Relaxed crystal structures

TlAl(SO4)2 (R-3m), relaxed in r2SCAN+rVV10:
{"group": "R-3m", "cell": {"a": 4.998, "c": 22.276}, "sites": [["Al", "3a", 0, 0, 0], ["Tl", "3b", 0, 0, 0.5], ["S", "6c", 0, 0, 0.2612], ["O", "6c", 0, 0, 0.1961], ["O", "18h", 0.8271, 0.1729, 0.05]]}

TlMn3AlO8 (R-3m), relaxed in r2SCAN+rVV10:
{"group": "R-3m", "cell": {"a": 5.658, "c": 39.931}, "sites": [["Al", "3a", 0, 0, 0], ["Al", "3b", 0, 0, 0.5], ["Tl", "6c", 0, 0, 0.4166], ["Mn", "9e", 0.5, 0, 0], ["Mn", "9d", 0.5, 0, 0.5], ["O", "6c", 0, 0, 0.3088], ["O", "6c", 0, 0, 0.1911], ["O", "18h", 0.1674, 0.8326, 0.0241], ["O", "18h", 0.1666, 0.8334, 0.5242]]}

TlMn3CrO8 (R-3m), relaxed in r2SCAN:
{"group": "R-3m", "cell": {"a": 5.733, "c": 20.306}, "sites": [["Cr", "3a", 0, 0, 0], ["Tl", "3b", 0, 0, 0.5], ["Mn", "9e", 0.5, 0, 0], ["O", "6c", 0, 0, 0.2853], ["O", "18h", 0.172, 0.828, 0.0479]]}

TlMn3GaO8 (R-3m), relaxed in r2SCAN+rVV10:
{"group": "R-3m", "cell": {"a": 5.73, "c": 20.079}, "sites": [["Ga", "3a", 0, 0, 0], ["Tl", "3b", 0, 0, 0.5], ["Mn", "9e", 0.5, 0, 0], ["O", "6c", 0, 0, 0.2849], ["O", "18h", 0.1724, 0.8276, 0.0485]]}

TlCoMn3O8 (R-3m), relaxed in r2SCAN+rVV10:
{"group": "R-3m", "cell": {"a": 5.641, "c": 39.633}, "sites": [["Co", "3a", 0, 0, 0], ["Co", "3b", 0, 0, 0.5], ["Tl", "6c", 0, 0, 0.4171], ["Mn", "9e", 0.5, 0, 0], ["Mn", "9d", 0.5, 0, 0.5], ["O", "6c", 0, 0, 0.3084], ["O", "6c", 0, 0, 0.1914], ["O", "18h", 0.1678, 0.8322, 0.0246], ["O", "18h", 0.1675, 0.8325, 0.5246]]}

TlNi3AlO8 (R-3m), relaxed in r2SCAN:
{"group": "R-3m", "cell": {"a": 5.566, "c": 20.343}, "sites": [["Al", "3a", 0, 0, 0], ["Tl", "3b", 0, 0, 0.5], ["Ni", "9e", 0.5, 0, 0], ["O", "6c", 0, 0, 0.2868], ["O", "18h", 0.1687, 0.8313, 0.0471]]}

TlCoMn3O8 (P-3m1), relaxed in r2SCAN+rVV10:
{"group": "P-3m1", "cell": {"a": 5.642, "c": 6.579}, "sites": [["Co", "1a", 0, 0, 0], ["Tl", "1b", 0, 0, 0.5], ["Mn", "3e", 0.5, 0, 0], ["O", "2d", "1/3", "2/3", 0.8507], ["O", "6i", 0.1675, 0.8325, 0.1478]]}

TlCoMn3O8 (Cm), relaxed in r2SCAN+rVV10:
{"group": "Im", "cell": {"a": 9.542, "b": 2.863, "c": 9.819, "beta": 91.28}, "sites": [["Tl", "2a", 0.5, 0, 0.5], ["Co", "2a", 0.3464, 0, 0.1661], ["Mn", "2a", 0.8348, 0, 0.3594], ["Mn", "2a", 0.6594, 0, 0.8363], ["Mn", "2a", 0.1662, 0, 0.6517], ["O", "2a", 0.1513, 0, 0.2082], ["O", "2a", 0.8008, 0, 0.1621], ["O", "2a", 0.8501, 0, 0.7953], ["O", "2a", 0.1993, 0, 0.8448], ["O", "2a", 0.5421, 0, 0.1551], ["O", "2a", 0.8224, 0, 0.5444], ["O", "2a", 0.4602, 0, 0.85], ["O", "2a", 0.1795, 0, 0.46]]}

TlVMo3S8 (R-3m), relaxed in r2SCAN:
{"group": "R-3m", "cell": {"a": 6.391, "c": 49.741}, "sites": [["Tl", "3a", 0, 0, 0], ["Tl", "3b", 0, 0, 0.5], ["V", "6c", 0, 0, 0.0835], ["Mo", "18h", 0.5013, 0.4987, 0.0838], ["S", "6c", 0, 0, 0.2808], ["S", "6c", 0, 0, 0.2182], ["S", "18h", 0.1641, 0.8359, 0.0533], ["S", "18h", 0.1627, 0.8373, 0.1141]]}

TlVMo3S8 (R-3m), relaxed in r2SCAN+rVV10:
{"group": "R-3m", "cell": {"a": 6.367, "c": 48.628}, "sites": [["Tl", "3a", 0, 0, 0], ["Tl", "3b", 0, 0, 0.5], ["V", "6c", 0, 0, 0.0836], ["Mo", "18h", 0.5014, 0.4986, 0.0841], ["S", "6c", 0, 0, 0.2813], ["S", "6c", 0, 0, 0.217], ["S", "18h", 0.1648, 0.8352, 0.0527], ["S", "18h", 0.1619, 0.8381, 0.1151]]}

TlVMo3S8 (P63/mmc), relaxed in r2SCAN+rVV10:
{"group": "P6_3/mmc", "cell": {"a": 6.367, "c": 16.351}, "sites": [["Tl", "2a", 0, 0, 0], ["V", "2b", 0, 0, 0.25], ["Mo", "6h", 0.5018, 0.0036, 0.25], ["S", "4f", "1/3", "2/3", 0.6543], ["S", "12k", 0.1641, 0.3282, 0.1574]]}

TlVMo3S8 (P-6m2), relaxed in r2SCAN+rVV10:
{"group": "P-6m2", "cell": {"a": 6.367, "c": 8.074}, "sites": [["V", "1a", 0, 0, 0], ["Tl", "1d", "1/3", "2/3", 0.5], ["Mo", "3j", 0.501, 0.499, 0], ["S", "2i", "2/3", "1/3", 0.1933], ["S", "6n", 0.1626, 0.8374, 0.1878]]}
